Relaxed structures: Fm-3m Ag(100) on Immm Nb3B4(001)

5 cells of Ag(100) on 4 of Nb3B4(001), with [031] along [100]; the film is strained by +2.2% and −2.7% in the plane and +0.5% along its normal. The learned potential PET-MAD placed the film on the substrate, for up to three pairs of terminations. DFT then relaxed up to 6 Å on each side of the interface, with the rest of the substrate held and the rest of the film rigid, and the same atoms of each slab alone.

The interface (Ag30B32Nb24), relaxed in r2SCAN+rVV10:
86
Lattice="6.2822 0 0 0 6.5964 0 0 0 38.4" pbc="T T F"
Nb 3.139 1.648 6.825
Nb 6.28 1.648 6.825
Nb 3.139 4.947 6.825
Nb 6.28 4.947 6.825
B 1.569 3.294 7.53
B 4.71 3.294 7.53
B 1.569 6.593 7.53
B 4.71 6.593 7.53
B 3.139 3.296 8.471
B 6.28 3.296 8.471
B 3.139 6.595 8.471
B 6.28 6.595 8.471
Nb 1.568 1.648 9.373
Nb 4.709 1.648 9.373
Nb 1.568 4.946 9.373
Nb 4.709 4.946 9.373
B 3.138 3.297 10.274
B 6.279 3.297 10.274
B 3.138 6.596 10.274
B 6.279 6.596 10.274
B 1.569 0 11.227
B 4.71 0 11.227
B 1.569 3.299 11.227
B 4.71 3.299 11.227
Nb 0 1.649 11.959
Nb 3.141 1.649 11.959
Nb 0 4.947 11.959
Nb 3.141 4.947 11.959
Nb 1.571 0 13.787
Nb 4.712 0 13.787
Nb 1.571 3.298 13.787
Nb 4.712 3.298 13.787
B 0 1.649 14.528
B 3.141 1.649 14.533
B 0 4.948 14.531
B 3.141 4.948 14.532
B 1.572 1.647 15.487
B 4.712 1.65 15.487
B 1.571 4.947 15.49
B 4.711 4.949 15.491
Nb 0.004 3.301 16.39
Nb 3.146 3.303 16.396
Nb 3.138 6.593 16.398
Nb 6.278 6.593 16.392
B 1.572 1.631 17.317
B 4.712 1.666 17.317
B 1.572 4.934 17.337
B 4.709 4.962 17.341
B 0.002 1.648 18.206
B 3.143 1.651 18.203
B 3.14 4.949 18.226
B 6.281 4.946 18.209
Nb 4.699 0.051 19.005
Nb 1.581 3.253 18.989
Nb 4.757 3.314 18.997
Nb 1.527 6.578 18.998
Ag 3.233 4.949 21.101
Ag 2.055 1.137 21.452
Ag 4.562 2.195 21.502
Ag 0.647 3.678 21.516
Ag 5.899 6.243 21.468
Ag 3.916 0.291 23.461
Ag 0.159 1.647 23.506
Ag 2.65 3.029 23.459
Ag 5.098 4.317 23.471
Ag 1.454 5.619 23.462
Ag 2.04 1.012 25.504
Ag 4.535 2.312 25.495
Ag 0.758 3.649 25.492
Ag 3.278 4.96 25.542
Ag 5.808 6.27 25.5
Ag 3.912 0.342 27.546
Ag 0.143 1.662 27.546
Ag 2.656 2.981 27.546
Ag 5.169 4.3 27.546
Ag 1.399 5.62 27.546
Ag 2.022 0.998 29.604
Ag 4.534 2.317 29.604
Ag 0.765 3.636 29.604
Ag 3.278 4.956 29.604
Ag 5.791 6.275 29.604
Ag 3.905 0.34 31.622
Ag 0.136 1.659 31.622
Ag 2.648 2.978 31.622
Ag 5.161 4.298 31.622
Ag 1.392 5.617 31.622

The strained slab of Fm-3m Ag(100) alone (Ag30), relaxed in r2SCAN+rVV10:
30
Lattice="6.2822 0 0 0 6.5964 0 0 0 24" pbc="T T F"
Ag 2.025 1.004 6.898
Ag 4.537 2.323 6.898
Ag 0.768 3.642 6.898
Ag 3.281 4.961 6.898
Ag 5.794 6.281 6.898
Ag 3.911 0.343 8.916
Ag 0.141 1.662 8.916
Ag 2.654 2.982 8.916
Ag 5.167 4.301 8.916
Ag 1.398 5.62 8.916
Ag 2.028 1.002 10.974
Ag 4.541 2.322 10.974
Ag 0.772 3.641 10.974
Ag 3.284 4.96 10.974
Ag 5.797 6.28 10.974
Ag 3.915 0.343 13.026
Ag 0.145 1.663 13.026
Ag 2.658 2.982 13.026
Ag 5.171 4.301 13.026
Ag 1.402 5.62 13.026
Ag 2.024 0.999 15.084
Ag 4.537 2.318 15.084
Ag 0.768 3.638 15.084
Ag 3.28 4.957 15.084
Ag 5.793 6.276 15.084
Ag 3.907 0.341 17.102
Ag 0.138 1.66 17.102
Ag 2.651 2.979 17.102
Ag 5.164 4.298 17.102
Ag 1.394 5.618 17.102
